Relaxed structures from a DFT study of C on Si's site at the perfect 60° dislocation in Si (Fd-3m)

They can include metastable forms and reference structures, such as a clean host or a free molecule. Learned potentials proposed many of the starting structures, and made any amorphous part.

Carriers that the clean core traps (Si576, charge +2), relaxed in r2SCAN:
576
Lattice="18.2425 -18.9558 -1.0481 21.6862 18.9558 0.6063 0 0 15.3992" pbc="T T T"
Si 23.824 -0.405 -0.179
Si 25.964 0.439 -0.188
Si 17.628 -2.76 -0.066
Si 19.817 -16.201 0.007
Si 22.103 -15.403 0.02
Si 20.05 -6.723 0.047
Si 22.263 -5.928 0.047
Si 15.474 -3.595 0.001
Si 22.107 -3.562 -0.035
Si 24.317 -2.742 -0.014
Si 15.473 -15.434 0.058
Si 15.633 -13.082 0.131
Si 22.272 -13.034 0.07
Si 17.839 -12.252 0.085
Si 24.546 -12.272 0.111
Si 17.89 -9.891 0.104
Si 24.594 -9.877 0.108
Si 20.102 -9.088 0.079
Si 13.499 -6.83 0.141
Si 26.844 -6.651 0.122
Si 15.643 -5.948 0.081
Si 29.096 -3.308 0.142
Si 11.299 -3.17 0.138
Si 13.539 -9.149 0.169
Si 26.85 -9.077 0.168
Si 29.097 -5.762 0.187
Si 11.339 -9.879 0.34
Si 31.537 -2.64 0.349
Si 10.894 -0.922 0.327
Si 32.225 -0.329 0.444
Si 9.129 -6.135 0.476
Si 38.792 -0.425 0.509
Si 34.499 0.394 0.513
Si 6.913 -6.78 0.603
Si 9.146 -3.851 0.59
Si 34.94 2.73 0.723
Si 4.994 -2.741 0.755
Si 30.791 3.843 0.889
Si 33.022 6.772 0.873
Si 5.435 -0.406 0.967
Si 7.709 0.315 1.036
Si 1.14 0.411 0.97
Si 30.807 6.127 1.001
Si 8.399 2.623 1.133
Si 28.597 9.871 1.137
Si 29.045 0.913 1.154
Si 28.638 3.16 1.343
Si 10.842 3.292 1.342
Si 10.841 5.745 1.296
Si 26.439 6.82 1.339
Si 13.087 9.059 1.315
Si 26.397 9.138 1.309
Si 24.302 13.07 1.347
Si 17.676 5.91 1.436
Si 24.296 5.935 1.401
Si 13.094 6.633 1.361
Si 19.889 6.706 1.435
Si 19.836 9.071 1.403
Si 15.343 9.859 1.375
Si 22.047 9.877 1.377
Si 22.096 12.238 1.395
Si 15.39 12.254 1.372
Si 17.663 13.017 1.412
Si 24.462 15.422 1.42
Si 15.623 2.725 1.497
Si 22.313 2.744 1.548
Si 17.834 3.544 1.519
Si 24.466 3.581 1.482
Si 17.83 15.387 1.461
Si 20.115 16.186 1.473
Si 13.977 -0.452 1.672
Si 20.541 -0.415 1.728
Si 16.119 0.389 1.662
Si 22.72 0.401 1.737
Si 27.186 -0.298 1.759
Si 18.75 -15.401 1.942
Si 18.755 -3.568 1.876
Si 25.545 -3.501 1.944
Si 14.377 -2.801 1.919
Si 20.943 -2.763 1.867
Si 16.513 -16.239 1.965
Si 18.927 -13.04 2.001
Si 21.166 -12.24 1.995
Si 21.22 -9.871 2.005
Si 16.796 -9.098 2.033
Si 23.458 -9.083 2.022
Si 16.738 -6.743 2.007
Si 23.422 -6.702 1.984
Si 18.925 -5.93 1.964
Si 25.656 -5.886 2.023
Si 12.362 -3.903 2.045
Si 27.787 -2.611 2.002
Si 14.573 -12.262 2.062
Si 14.611 -9.925 2.092
Si 27.975 -9.922 2.111
Si 30.229 -6.623 2.137
Si 12.436 -6.184 2.117
Si 32.519 -5.884 2.244
Si 10.236 -9.158 2.301
Si 32.638 -3.498 2.282
Si 34.985 -2.765 2.346
Si 31.168 0.709 2.265
Si 10.23 -6.859 2.364
Si 35.496 -0.433 2.435
Si 5.865 -5.959 2.549
Si 8.129 -2.943 2.547
Si 37.764 0.378 2.451
Si 5.942 -3.634 2.652
Si 33.949 3.615 2.662
Si 10.848 -0.889 2.772
Si 31.746 2.935 2.757
Si 34.052 5.944 2.772
Si 2.188 -0.396 2.897
Si 4.475 0.407 2.934
Si 8.569 -0.662 2.957
Si 4.951 2.744 2.994
Si 29.715 6.831 2.974
Si 29.697 9.133 3.036
Si 7.298 3.467 3.059
Si 7.42 5.857 3.093
Si 27.55 6.049 3.247
Si 9.709 6.599 3.198
Si 11.963 9.9 3.222
Si 25.308 9.937 3.226
Si 12.149 2.627 3.322
Si 14.286 5.876 3.307
Si 16.521 6.688 3.347
Si 23.191 6.726 3.323
Si 16.481 9.069 3.31
Si 23.135 9.082 3.297
Si 18.72 9.856 3.327
Si 18.772 12.226 3.335
Si 25.345 12.263 3.26
Si 21.012 13.028 3.33
Si 25.562 2.792 3.426
Si 14.398 3.494 3.385
Si 27.649 3.725 3.374
Si 21.007 5.914 3.368
Si 21.191 15.389 3.389
Si 23.434 16.221 3.37
Si 12.694 0.31 3.501
Si 18.995 2.745 3.466
Si 21.181 3.554 3.453
Si 17.223 -0.422 3.629
Si 19.39 0.398 3.624
Si 23.928 -0.394 3.685
Si 26.096 0.484 3.687
Si 15.486 -3.599 3.846
Si 22.109 -3.556 3.814
Si 17.637 -2.765 3.791
Si 24.327 -2.742 3.839
Si 19.817 -16.198 3.858
Si 15.457 -15.434 3.895
Si 22.099 -15.395 3.869
Si 22.271 -13.029 3.919
Si 17.837 -12.254 3.932
Si 20.101 -9.087 3.927
Si 20.051 -6.721 3.894
Si 15.643 -5.955 3.936
Si 22.266 -5.925 3.895
Si 11.221 -2.989 3.851
Si 15.627 -13.079 3.97
Si 24.545 -12.267 3.958
Si 17.888 -9.892 3.952
Si 24.593 -9.875 3.956
Si 13.543 -9.181 4.048
Si 26.85 -9.077 4.016
Si 13.512 -6.87 4.045
Si 26.84 -6.653 3.971
Si 29.091 -5.766 4.032
Si 29.081 -3.316 3.982
Si 11.336 -9.903 4.195
Si 31.504 -2.644 4.188
Si 32.056 -0.308 4.206
Si 9.138 -6.09 4.314
Si 34.399 0.405 4.323
Si 6.923 -6.753 4.445
Si 9.138 -3.793 4.415
Si 38.803 -0.431 4.364
Si 5.017 -2.743 4.621
Si 34.915 2.731 4.556
Si 33.012 6.745 4.731
Si 1.13 0.416 4.814
Si 30.799 3.784 4.763
Si 5.535 -0.418 4.857
Si 30.798 6.082 4.863
Si 7.878 0.294 4.974
Si 8.432 2.629 4.993
Si 28.599 9.895 4.981
Si 26.425 6.86 5.134
Si 26.393 9.17 5.13
Si 10.857 3.299 5.2
Si 10.847 5.749 5.151
Si 24.297 5.941 5.245
Si 13.098 6.635 5.212
Si 13.088 9.06 5.167
Si 15.345 9.857 5.227
Si 22.047 9.876 5.229
Si 15.392 12.25 5.224
Si 22.097 12.239 5.248
Si 24.307 13.066 5.208
Si 15.612 2.725 5.344
Si 28.717 2.98 5.329
Si 24.455 3.586 5.336
Si 17.673 5.906 5.287
Si 19.887 6.703 5.288
Si 19.835 9.07 5.254
Si 17.665 13.013 5.262
Si 17.836 15.38 5.312
Si 24.476 15.421 5.283
Si 20.117 16.183 5.322
Si 22.305 2.749 5.392
Si 17.83 3.538 5.369
Si 13.845 -0.498 5.495
Si 16.014 0.377 5.498
Si 20.553 -0.415 5.559
Si 22.72 0.406 5.553
Si 18.759 -3.571 5.73
Si 20.946 -2.763 5.717
Si 27.246 -0.325 5.682
Si 16.499 -16.235 5.807
Si 18.742 -15.404 5.79
Si 21.163 -12.243 5.846
Si 23.418 -6.707 5.835
Si 18.933 -5.931 5.815
Si 12.289 -3.735 5.806
Si 25.541 -3.511 5.797
Si 14.379 -2.806 5.756
Si 18.922 -13.043 5.85
Si 14.59 -12.275 5.918
Si 21.217 -9.873 5.855
Si 16.801 -9.096 5.884
Si 23.456 -9.087 5.872
Si 16.747 -6.741 5.858
Si 12.388 -6.059 5.932
Si 25.653 -5.894 5.875
Si 27.789 -2.642 5.861
Si 14.628 -9.949 5.952
Si 27.975 -9.917 5.961
Si 30.229 -6.616 5.985
Si 10.239 -9.141 6.141
Si 32.517 -5.874 6.089
Si 32.638 -3.483 6.122
Si 10.221 -6.839 6.203
Si 34.983 -2.759 6.187
Si 35.458 -0.422 6.246
Si 31.367 0.65 6.223
Si 37.745 0.382 6.282
Si 5.882 -5.954 6.405
Si 8.19 -2.944 6.421
Si 29.09 0.88 6.408
Si 5.986 -3.625 6.515
Si 33.992 3.623 6.526
Si 31.806 2.933 6.631
Si 34.069 5.949 6.628
Si 2.168 -0.392 6.728
Si 4.436 0.419 6.744
Si 4.949 2.75 6.836
Si 29.707 6.852 6.813
Si 8.77 -0.719 6.914
Si 7.297 3.482 6.899
Si 7.418 5.868 6.938
Si 29.7 9.151 6.876
Si 9.708 6.606 7.046
Si 27.577 3.893 7.136
Si 27.501 6.175 7.062
Si 23.141 9.083 7.148
Si 11.964 9.905 7.071
Si 25.325 9.913 7.086
Si 25.362 12.25 7.116
Si 12.152 2.596 7.181
Si 14.395 3.484 7.239
Si 14.282 5.868 7.159
Si 21.014 5.912 7.218
Si 16.517 6.684 7.198
Si 23.2 6.729 7.174
Si 16.479 9.064 7.161
Si 18.717 9.854 7.177
Si 18.769 12.223 7.187
Si 21.007 13.025 7.18
Si 21.184 15.386 7.239
Si 23.42 16.225 7.213
Si 18.998 2.745 7.315
Si 25.564 2.789 7.263
Si 21.185 3.551 7.306
Si 17.222 -0.418 7.445
Si 12.756 0.284 7.424
Si 23.824 -0.405 7.52
Si 19.402 0.397 7.455
Si 25.964 0.439 7.511
Si 17.628 -2.76 7.634
Si 19.817 -16.201 7.707
Si 22.103 -15.403 7.72
Si 20.05 -6.723 7.747
Si 22.262 -5.928 7.747
Si 15.474 -3.595 7.701
Si 22.106 -3.562 7.664
Si 24.317 -2.742 7.686
Si 15.472 -15.435 7.758
Si 15.633 -13.083 7.831
Si 22.272 -13.034 7.77
Si 17.839 -12.253 7.784
Si 24.547 -12.271 7.811
Si 17.89 -9.892 7.803
Si 24.594 -9.876 7.807
Si 20.102 -9.088 7.779
Si 13.499 -6.83 7.841
Si 26.844 -6.651 7.822
Si 15.643 -5.948 7.78
Si 29.095 -3.308 7.841
Si 11.3 -3.17 7.838
Si 13.539 -9.149 7.869
Si 26.851 -9.076 7.867
Si 29.097 -5.761 7.886
Si 11.339 -9.879 8.04
Si 31.537 -2.638 8.049
Si 10.894 -0.923 8.027
Si 32.226 -0.329 8.144
Si 9.129 -6.135 8.176
Si 38.791 -0.425 8.209
Si 34.5 0.394 8.213
Si 6.913 -6.78 8.303
Si 9.146 -3.851 8.29
Si 34.94 2.729 8.422
Si 4.994 -2.741 8.454
Si 30.791 3.843 8.588
Si 33.022 6.772 8.573
Si 5.435 -0.406 8.666
Si 7.708 0.315 8.736
Si 1.14 0.411 8.67
Si 30.807 6.127 8.701
Si 8.399 2.623 8.832
Si 28.597 9.871 8.837
Si 29.045 0.912 8.854
Si 28.639 3.16 9.042
Si 10.842 3.292 9.041
Si 10.841 5.744 8.996
Si 26.439 6.82 9.038
Si 13.087 9.059 9.015
Si 26.397 9.138 9.009
Si 24.301 13.07 9.047
Si 17.676 5.91 9.135
Si 24.296 5.935 9.101
Si 13.094 6.633 9.06
Si 19.889 6.706 9.135
Si 19.836 9.071 9.102
Si 15.343 9.859 9.075
Si 22.047 9.876 9.077
Si 22.095 12.238 9.095
Si 15.39 12.254 9.071
Si 17.663 13.018 9.112
Si 24.462 15.422 9.12
Si 15.623 2.725 9.197
Si 22.313 2.744 9.248
Si 17.834 3.544 9.218
Si 24.465 3.581 9.181
Si 17.83 15.387 9.161
Si 20.115 16.186 9.173
Si 13.977 -0.452 9.371
Si 20.541 -0.415 9.427
Si 16.119 0.389 9.362
Si 22.72 0.401 9.437
Si 27.185 -0.298 9.459
Si 18.749 -15.401 9.641
Si 18.755 -3.568 9.576
Si 25.545 -3.501 9.644
Si 14.376 -2.801 9.618
Si 20.943 -2.763 9.567
Si 16.513 -16.239 9.665
Si 18.927 -13.04 9.7
Si 21.166 -12.24 9.695
Si 21.22 -9.871 9.704
Si 16.795 -9.098 9.732
Si 23.458 -9.083 9.722
Si 16.738 -6.744 9.707
Si 23.421 -6.702 9.684
Si 18.925 -5.93 9.663
Si 25.656 -5.886 9.723
Si 12.361 -3.903 9.744
Si 27.786 -2.612 9.702
Si 14.572 -12.262 9.762
Si 14.611 -9.925 9.792
Si 27.974 -9.922 9.811
Si 30.229 -6.623 9.836
Si 12.436 -6.185 9.817
Si 32.518 -5.884 9.944
Si 10.236 -9.158 10.001
Si 32.638 -3.498 9.982
Si 34.985 -2.765 10.045
Si 31.167 0.708 9.965
Si 10.23 -6.859 10.064
Si 35.496 -0.433 10.135
Si 5.865 -5.959 10.249
Si 8.129 -2.944 10.247
Si 37.764 0.378 10.151
Si 5.942 -3.634 10.351
Si 33.949 3.615 10.362
Si 10.848 -0.89 10.472
Si 31.746 2.934 10.457
Si 34.052 5.944 10.472
Si 2.188 -0.396 10.596
Si 4.475 0.407 10.633
Si 8.569 -0.662 10.657
Si 4.951 2.744 10.694
Si 29.715 6.831 10.674
Si 29.697 9.133 10.735
Si 7.298 3.467 10.759
Si 7.42 5.857 10.793
Si 27.55 6.049 10.946
Si 9.709 6.599 10.897
Si 11.963 9.9 10.921
Si 25.308 9.937 10.926
Si 12.149 2.627 11.022
Si 14.285 5.876 11.007
Si 16.521 6.688 11.047
Si 23.191 6.726 11.023
Si 16.481 9.069 11.01
Si 23.136 9.082 10.997
Si 18.72 9.856 11.026
Si 18.772 12.226 11.035
Si 25.345 12.263 10.96
Si 21.012 13.027 11.029
Si 25.562 2.793 11.125
Si 14.398 3.494 11.085
Si 27.649 3.725 11.073
Si 21.007 5.914 11.067
Si 21.191 15.389 11.088
Si 23.434 16.221 11.07
Si 12.694 0.31 11.2
Si 18.995 2.745 11.165
Si 21.181 3.554 11.152
Si 17.223 -0.422 11.329
Si 19.39 0.398 11.324
Si 23.928 -0.394 11.384
Si 26.096 0.484 11.387
Si 15.486 -3.599 11.545
Si 22.109 -3.556 11.513
Si 17.637 -2.766 11.49
Si 24.327 -2.742 11.538
Si 19.817 -16.198 11.557
Si 15.457 -15.434 11.594
Si 22.1 -15.395 11.568
Si 22.271 -13.029 11.619
Si 17.837 -12.254 11.632
Si 20.101 -9.088 11.627
Si 20.051 -6.721 11.594
Si 15.642 -5.955 11.636
Si 22.265 -5.925 11.595
Si 11.221 -2.989 11.551
Si 15.627 -13.079 11.669
Si 24.545 -12.267 11.658
Si 17.888 -9.892 11.652
Si 24.593 -9.875 11.655
Si 13.543 -9.181 11.748
Si 26.85 -9.077 11.716
Si 13.512 -6.87 11.745
Si 26.84 -6.653 11.67
Si 29.09 -5.766 11.732
Si 29.081 -3.316 11.682
Si 11.336 -9.903 11.895
Si 31.504 -2.644 11.888
Si 32.055 -0.308 11.906
Si 9.138 -6.09 12.013
Si 34.399 0.405 12.023
Si 6.923 -6.753 12.145
Si 9.138 -3.793 12.115
Si 38.803 -0.431 12.064
Si 5.017 -2.743 12.321
Si 34.915 2.731 12.256
Si 33.012 6.745 12.431
Si 1.129 0.416 12.514
Si 30.799 3.784 12.463
Si 5.534 -0.419 12.557
Si 30.798 6.081 12.563
Si 7.877 0.294 12.673
Si 8.432 2.629 12.693
Si 28.6 9.895 12.681
Si 26.426 6.86 12.833
Si 26.393 9.17 12.829
Si 10.857 3.299 12.9
Si 10.847 5.749 12.85
Si 24.297 5.941 12.945
Si 13.098 6.635 12.912
Si 13.088 9.059 12.866
Si 15.344 9.857 12.926
Si 22.047 9.876 12.928
Si 15.392 12.25 12.924
Si 22.097 12.239 12.947
Si 24.307 13.066 12.908
Si 15.612 2.725 13.044
Si 28.717 2.979 13.029
Si 24.455 3.586 13.036
Si 17.673 5.906 12.987
Si 19.887 6.703 12.988
Si 19.835 9.07 12.954
Si 17.665 13.013 12.962
Si 17.836 15.379 13.011
Si 24.476 15.421 12.983
Si 20.117 16.183 13.021
Si 22.305 2.75 13.091
Si 17.83 3.538 13.069
Si 13.845 -0.498 13.195
Si 16.014 0.377 13.197
Si 20.553 -0.415 13.258
Si 22.719 0.406 13.253
Si 18.76 -3.571 13.429
Si 20.946 -2.763 13.417
Si 27.246 -0.324 13.382
Si 16.5 -16.235 13.507
Si 18.743 -15.405 13.49
Si 18.922 -13.043 13.55
Si 21.163 -12.243 13.546
Si 23.418 -6.707 13.535
Si 18.932 -5.931 13.514
Si 12.289 -3.735 13.506
Si 25.541 -3.511 13.497
Si 14.379 -2.806 13.456
Si 14.59 -12.275 13.617
Si 21.217 -9.874 13.554
Si 16.801 -9.096 13.583
Si 23.456 -9.087 13.572
Si 16.747 -6.741 13.558
Si 12.388 -6.059 13.632
Si 25.653 -5.894 13.575
Si 27.789 -2.642 13.56
Si 14.628 -9.949 13.652
Si 27.975 -9.917 13.661
Si 30.229 -6.616 13.685
Si 10.239 -9.141 13.84
Si 32.517 -5.874 13.789
Si 32.638 -3.483 13.822
Si 10.221 -6.839 13.903
Si 34.984 -2.759 13.886
Si 35.458 -0.422 13.945
Si 31.367 0.651 13.922
Si 37.745 0.382 13.982
Si 5.882 -5.954 14.104
Si 8.189 -2.943 14.121
Si 29.09 0.879 14.108
Si 5.986 -3.625 14.214
Si 33.992 3.624 14.225
Si 31.806 2.933 14.331
Si 34.069 5.949 14.327
Si 2.168 -0.392 14.427
Si 4.436 0.419 14.444
Si 4.949 2.75 14.535
Si 29.707 6.851 14.513
Si 8.77 -0.719 14.614
Si 7.297 3.482 14.599
Si 7.419 5.868 14.638
Si 29.7 9.151 14.575
Si 9.709 6.606 14.746
Si 27.577 3.893 14.835
Si 27.501 6.174 14.762
Si 23.141 9.084 14.847
Si 11.964 9.905 14.771
Si 25.325 9.913 14.786
Si 25.362 12.25 14.815
Si 12.152 2.596 14.881
Si 14.395 3.484 14.939
Si 14.282 5.869 14.859
Si 21.014 5.912 14.918
Si 16.517 6.684 14.898
Si 23.2 6.729 14.873
Si 16.479 9.064 14.86
Si 18.717 9.854 14.877
Si 18.769 12.223 14.886
Si 21.007 13.025 14.879
Si 21.184 15.386 14.938
Si 23.42 16.225 14.913
Si 18.998 2.745 15.015
Si 25.564 2.789 14.963
Si 21.186 3.551 15.006
Si 17.222 -0.418 15.145
Si 12.756 0.284 15.123
Si 19.402 0.397 15.155
